Relaxed structures: Pm-3n Nb3Pt(110) on P-6m2 WC(10-10)

2 cells of Nb3Pt(110) on 9 of WC(10-10), with [1-1-1] along [1-210]; the film is strained by +0.9% and −2.5% in the plane and +1.2% along its normal. The learned potential PET-MAD placed the film on the substrate, for up to three pairs of terminations. DFT then relaxed up to 6 Å on each side of the interface, with the rest of the substrate held and the rest of the film rigid, and the same atoms of each slab alone.

The interface (45 C, 48 Nb, 16 Pt and 45 W atoms), relaxed in r2SCAN+rVV10:
154
Lattice="0 8.7147 0 -8.4986 -2.9049 0 0 0 40.32" pbc="T T F"
W -5.668 0 7.256
W -2.835 0 7.256
W -0.002 0 7.256
W -5.668 2.904 7.256
W -2.835 2.904 7.256
W -0.002 2.905 7.256
W -5.668 5.809 7.256
W -2.835 5.809 7.256
W -0.002 5.809 7.256
C -7.086 -1.453 7.983
C -4.253 -1.453 7.983
C -7.086 1.452 7.983
C -4.253 1.452 7.983
C -1.42 1.452 7.983
C -7.086 4.357 7.983
C -4.253 4.357 7.983
C -1.42 4.357 7.983
C -1.42 7.262 7.983
W -5.667 -1.452 9.687
W -5.667 1.452 9.687
W -2.834 1.452 9.687
W -0.002 1.452 9.687
W -5.667 4.357 9.687
W -2.834 4.357 9.687
W -0.002 4.357 9.687
W -2.834 7.262 9.687
W -0.002 7.262 9.687
C -7.087 0 10.543
C -4.254 0 10.543
C -1.421 0 10.543
C -7.087 2.905 10.543
C -4.254 2.905 10.543
C -1.421 2.905 10.543
C -7.087 5.81 10.543
C -4.254 5.81 10.543
C -1.421 5.81 10.543
W -5.666 0 12.218
W -2.833 0 12.218
W 0 0 12.218
W -5.666 2.905 12.218
W -2.833 2.905 12.218
W 0 2.905 12.218
W -5.666 5.81 12.218
W -2.833 5.81 12.218
W 0 5.81 12.218
C -7.082 -1.452 13.056
C -4.249 -1.452 13.056
C -7.082 1.452 13.056
C -4.249 1.452 13.056
C -1.416 1.452 13.056
C -7.082 4.357 13.056
C -4.249 4.357 13.056
C -1.416 4.357 13.056
C -1.416 7.262 13.056
W -5.668 -1.469 14.706
W -0.006 1.444 14.742
W -5.662 1.469 14.706
W -2.826 1.46 14.741
W -8.497 4.36 14.747
W -5.665 4.357 14.747
W -2.833 4.354 14.747
W -0.006 4.36 14.733
W -2.826 7.259 14.733
C -7.113 -0.006 15.505
C -4.217 0.006 15.505
C -1.408 0.001 15.603
C -7.076 2.906 15.572
C -4.246 2.902 15.597
C -1.423 2.903 15.602
C -7.084 5.812 15.598
C -4.254 5.808 15.572
C -1.416 5.809 15.59
W -5.664 -0.001 17.053
W -2.827 0.005 17.261
W -8.483 2.918 17.253
W -5.656 2.893 17.27
W -2.839 2.902 17.326
W -0.003 2.898 17.261
W -8.489 5.81 17.327
W -5.674 5.822 17.271
W -2.848 5.795 17.254
C -4.314 -1.385 17.927
C -7.014 1.385 17.922
C -4.279 4.347 18.002
C -7.05 4.366 18.006
C -7.073 -1.395 18.106
C -4.253 1.396 18.105
C -1.346 4.368 18.089
C -1.487 7.246 18.087
C -1.412 1.451 18.274
Nb -5.645 0.001 19.569
Nb -7.96 1.409 19.783
Nb -1.403 5.809 19.812
Nb -3.341 7.305 19.784
Nb -8.359 -1.513 19.938
Nb -2.956 1.521 19.94
Nb -4.051 4.224 20.046
Nb -7.236 4.502 20.058
Pt -5.652 2.265 21.227
Pt -5.652 6.447 21.222
Pt -1.316 8.046 21.446
Pt -1.477 3.573 21.452
Nb -7.244 -0.082 22.139
Nb -4.051 0.081 22.135
Nb -8.227 2.949 22.25
Nb -3.07 5.764 22.253
Nb -1.396 1.449 23.086
Nb -3.567 2.864 23.064
Nb -5.643 4.355 23.1
Nb -7.721 5.845 23.064
Nb -5.124 -1.433 23.985
Nb -6.159 1.427 23.989
Nb -0.841 4.377 24.056
Nb -1.944 7.24 24.056
Pt -7.766 -0.73 24.935
Pt -3.517 0.723 24.937
Pt -7.766 3.628 24.937
Pt -3.517 5.079 24.935
Nb -0.863 -0.002 25.861
Nb -5.112 2.903 25.861
Nb -1.921 2.904 25.86
Nb -6.17 5.808 25.86
Nb -5.646 -0.007 26.781
Nb -7.768 1.449 26.786
Nb -1.397 5.803 26.781
Nb -3.518 7.259 26.786
Nb -8.293 -1.457 27.706
Nb -2.99 1.451 27.703
Nb -7.239 4.356 27.703
Nb -4.044 4.353 27.706
Pt -5.654 2.175 28.606
Pt -1.378 3.628 28.606
Pt -5.627 6.533 28.606
Pt -1.405 7.985 28.606
Nb -7.2 0.036 29.562
Nb -4.087 -0.041 29.552
Nb -8.336 2.864 29.552
Nb -2.951 5.846 29.562
Nb -1.39 1.449 30.433
Nb -3.516 2.899 30.386
Nb -5.639 4.354 30.433
Nb -7.765 5.803 30.386
Nb -5.092 -1.499 31.409
Nb -6.187 1.493 31.417
Nb -0.843 4.31 31.409
Nb -1.938 7.303 31.417
Pt -7.71 -0.802 32.185
Pt -3.554 0.777 32.182
Pt -7.803 3.683 32.182
Pt -3.461 5.008 32.185
Nb -1.898 2.776 33.047
Nb -6.147 5.681 33.047
Nb -0.85 0.101 33.053
Nb -5.1 3.006 33.053

The strained slab of Pm-3n Nb3Pt(110) alone (48 Nb and 16 Pt atoms), relaxed in r2SCAN+rVV10:
64
Lattice="0 8.7147 0 -8.4986 -2.9049 0 0 0 26.88" pbc="T T F"
Nb -5.578 -0.033 6.615
Nb -1.329 5.777 6.615
Nb -7.707 1.414 6.868
Nb -3.458 7.224 6.868
Nb -8.294 -1.45 7.467
Nb -2.86 1.374 7.466
Nb -7.109 4.279 7.466
Nb -4.045 4.36 7.467
Pt -5.457 2.142 8.202
Pt -1.456 3.597 8.204
Pt -5.705 6.502 8.204
Pt -1.207 7.952 8.202
Nb -7.211 -0.035 9.274
Nb -3.947 -0.034 9.274
Nb -8.197 2.871 9.274
Nb -2.962 5.775 9.274
Nb -1.33 1.417 10.168
Nb -3.456 2.869 10.168
Nb -5.58 4.322 10.168
Nb -7.705 5.774 10.168
Nb -5.057 -1.509 11.055
Nb -6.101 1.439 11.056
Nb -0.808 4.301 11.055
Nb -1.851 7.249 11.056
Pt -7.704 -0.762 12.009
Pt -3.454 0.691 12.012
Pt -7.704 3.596 12.012
Pt -3.455 5.047 12.009
Nb -0.801 -0.034 12.936
Nb -5.05 2.871 12.936
Nb -1.859 2.871 12.934
Nb -6.108 5.776 12.934
Nb -5.584 -0.039 13.855
Nb -7.705 1.417 13.86
Nb -1.335 5.771 13.855
Nb -3.456 7.227 13.86
Nb -8.231 -1.489 14.781
Nb -2.928 1.419 14.777
Nb -7.177 4.324 14.777
Nb -3.982 4.321 14.781
Pt -5.592 2.143 15.681
Pt -1.315 3.596 15.681
Pt -5.565 6.501 15.681
Pt -1.343 7.953 15.681
Nb -4.025 -0.073 16.627
Nb -7.138 0.004 16.636
Nb -8.274 2.832 16.627
Nb -2.889 5.814 16.636
Nb -1.328 1.417 17.508
Nb -3.454 2.866 17.461
Nb -5.577 4.322 17.508
Nb -7.703 5.771 17.461
Nb -5.03 -1.531 18.483
Nb -6.125 1.461 18.491
Nb -0.78 4.278 18.483
Nb -1.875 7.271 18.491
Pt -7.648 -0.834 19.26
Pt -3.491 0.745 19.256
Pt -7.741 3.65 19.256
Pt -3.399 4.976 19.26
Nb -0.788 0.069 20.128
Nb -1.836 2.744 20.122
Nb -5.038 2.973 20.128
Nb -6.085 5.649 20.122

The interface (45 C, 48 Nb, 16 Pt and 45 W atoms), relaxed in r2SCAN+rVV10:
154
Lattice="0 8.7147 0 -8.4986 -2.9049 0 0 0 40.32" pbc="T T F"
W -5.668 0 7.261
W -2.835 0 7.261
W -0.002 0 7.261
W -5.668 2.904 7.261
W -2.835 2.904 7.261
W -0.002 2.905 7.261
W -5.668 5.809 7.261
W -2.835 5.809 7.261
W -0.002 5.809 7.261
C -7.086 -1.453 7.988
C -4.253 -1.453 7.988
C -7.086 1.452 7.988
C -4.253 1.452 7.988
C -1.42 1.452 7.988
C -7.086 4.357 7.988
C -4.253 4.357 7.988
C -1.42 4.357 7.988
C -1.42 7.262 7.988
W -5.667 -1.452 9.692
W -5.667 1.452 9.692
W -2.834 1.452 9.692
W -0.002 1.452 9.692
W -5.667 4.357 9.692
W -2.834 4.357 9.692
W -0.002 4.357 9.692
W -2.834 7.262 9.692
W -0.002 7.262 9.692
C -7.087 0 10.549
C -4.254 0 10.549
C -1.421 0 10.549
C -7.087 2.905 10.549
C -4.254 2.905 10.549
C -1.421 2.905 10.549
C -7.087 5.81 10.549
C -4.254 5.81 10.549
C -1.421 5.81 10.549
W -5.666 0 12.223
W -2.833 0 12.223
W 0 0 12.223
W -5.666 2.905 12.223
W -2.833 2.905 12.223
W 0 2.905 12.223
W -5.666 5.81 12.223
W -2.833 5.81 12.223
W 0 5.81 12.223
C -7.082 -1.452 13.061
C -4.249 -1.452 13.061
C -7.082 1.452 13.061
C -4.249 1.452 13.061
C -1.416 1.452 13.061
C -7.082 4.357 13.061
C -4.249 4.357 13.061
C -1.416 4.357 13.061
C -1.416 7.262 13.061
W -5.662 1.444 14.738
W -2.833 1.445 14.738
W -5.666 4.361 14.73
W -2.833 4.357 14.714
W 0 4.354 14.73
W -2.833 7.27 14.738
W -0.004 7.271 14.738
W -5.666 -1.449 14.752
W 0 1.449 14.752
C -7.082 2.905 15.544
C -4.248 2.905 15.547
C -1.418 5.81 15.547
C -7.076 -0.008 15.589
C -4.24 -0.003 15.608
C -1.426 0.003 15.608
C -1.415 2.901 15.566
C -7.089 5.818 15.59
C -4.251 5.814 15.566
W -5.653 2.904 17.213
W -2.827 2.928 17.202
W -2.839 5.787 17.202
W -0.013 5.811 17.213
W -8.494 0.009 17.27
W -5.666 0.017 17.301
W -2.833 0 17.302
W -5.671 5.801 17.27
W 0 8.698 17.301
C -7.09 1.487 17.843
C -7.074 4.323 17.843
C -4.278 4.343 17.937
C -1.389 4.372 17.937
C -4.201 1.5 17.983
C -1.465 7.215 17.983
C -1.419 1.475 18.114
C -4.247 7.239 18.114
C -7.082 -1.452 18.207
Pt -7.071 0.803 19.718
Pt -2.897 1.917 19.687
Pt -7.093 5.007 19.718
Pt -2.768 6.798 19.687
Nb -5.482 -1.422 19.945
Nb -0.184 1.422 19.945
Nb -4.361 4.304 20.005
Nb -1.305 4.412 20.005
Nb -4.989 1.42 21.318
Nb -7.083 2.905 21.294
Nb -0.677 7.296 21.318
Nb -2.834 0 21.552
Nb -2.277 2.924 22.14
Nb -3.388 5.792 22.142
Nb -7.69 -0.03 22.206
Nb -6.473 5.841 22.204
Pt -4.923 3.635 23.032
Pt -0.744 5.081 23.033
Pt -5.034 -0.732 23.059
Pt -0.633 0.733 23.058
Nb -6.58 1.46 23.995
Nb -3.326 1.474 24.004
Nb -7.582 4.352 23.993
Nb -2.338 7.243 24.005
Nb -7.085 -1.455 24.922
Nb -0.708 2.906 24.927
Nb -2.836 4.355 24.922
Nb -4.957 5.811 24.927
Nb -4.429 0.003 25.844
Nb -1.234 0 25.847
Nb -5.483 2.904 25.847
Nb -0.18 5.813 25.844
Pt -7.081 0.726 26.768
Pt -2.831 2.18 26.77
Pt -7.08 5.085 26.77
Pt -2.831 6.536 26.768
Nb -5.484 -1.45 27.692
Nb -0.177 1.455 27.694
Nb -4.427 4.36 27.694
Nb -1.235 4.36 27.692
Nb -2.83 -0.005 28.603
Nb -4.955 1.449 28.601
Nb -7.08 2.9 28.603
Nb -0.705 7.259 28.601
Nb -7.594 0.003 29.568
Nb -2.319 2.905 29.565
Nb -6.568 5.81 29.565
Nb -3.344 5.812 29.568
Pt -0.738 0.685 30.347
Pt -4.987 3.59 30.347
Pt -4.922 -0.685 30.353
Pt -0.672 5.124 30.353
Nb -3.366 1.449 31.493
Nb -6.543 1.462 31.493
Nb -7.616 4.354 31.493
Nb -2.294 7.272 31.493
Nb -7.081 -1.452 32.178
Nb -0.707 2.904 32.153
Nb -2.831 4.357 32.178
Nb -4.956 5.809 32.153
Nb -4.532 -0.087 33.05
Nb -0.283 5.722 33.05
Nb -1.136 0.108 33.054
Nb -5.385 3.013 33.054

The strained slab of Pm-3n Nb3Pt(110) alone (48 Nb and 16 Pt atoms), relaxed in r2SCAN+rVV10:
64
Lattice="0 8.7147 0 -8.4986 -2.9049 0 0 0 26.88" pbc="T T F"
Pt -7.171 0.604 6.773
Pt -2.736 2.301 6.774
Pt -6.986 5.206 6.774
Pt -2.922 6.414 6.773
Nb -5.39 -1.327 7.311
Nb -0.269 1.327 7.311
Nb -4.518 4.232 7.311
Nb -1.14 4.482 7.311
Nb -2.83 0 8.339
Nb -7.079 2.905 8.339
Nb -4.954 1.452 8.38
Nb -0.705 7.262 8.38
Nb -7.661 -0.074 9.245
Nb -2.246 2.981 9.245
Nb -3.411 5.736 9.245
Nb -6.495 5.885 9.245
Pt -4.947 -0.717 10.152
Pt -0.712 0.718 10.15
Pt -4.961 3.622 10.15
Pt -0.697 5.093 10.152
Nb -6.573 1.44 11.045
Nb -3.331 1.466 11.044
Nb -7.58 4.371 11.044
Nb -2.324 7.25 11.045
Nb -7.081 -1.456 11.976
Nb -0.704 2.905 11.981
Nb -2.831 4.354 11.976
Nb -4.953 5.81 11.981
Nb -4.425 0.003 12.898
Nb -1.23 -0.001 12.901
Nb -5.479 2.904 12.901
Nb -0.176 5.812 12.898
Pt -7.076 0.726 13.822
Pt -2.827 2.179 13.825
Pt -7.076 5.084 13.825
Pt -2.827 6.535 13.822
Nb -5.48 -1.45 14.747
Nb -0.173 1.454 14.748
Nb -4.422 4.359 14.748
Nb -1.231 4.36 14.747
Nb -2.826 -0.005 15.657
Nb -4.95 1.449 15.655
Nb -7.075 2.9 15.657
Nb -0.701 7.258 15.655
Nb -7.589 0.002 16.622
Nb -2.315 2.905 16.619
Nb -6.564 5.81 16.619
Nb -3.34 5.812 16.622
Pt -4.917 -0.686 17.407
Pt -0.733 0.685 17.402
Pt -4.983 3.59 17.402
Pt -0.668 5.124 17.407
Nb -3.362 1.449 18.547
Nb -6.539 1.462 18.547
Nb -7.611 4.354 18.547
Nb -2.289 7.271 18.547
Nb -7.076 -1.453 19.232
Nb -0.703 2.904 19.208
Nb -2.827 4.357 19.232
Nb -4.952 5.808 19.208
Nb -4.528 -0.088 20.104
Nb -1.132 0.107 20.108
Nb -5.381 3.012 20.108
Nb -0.279 5.722 20.104
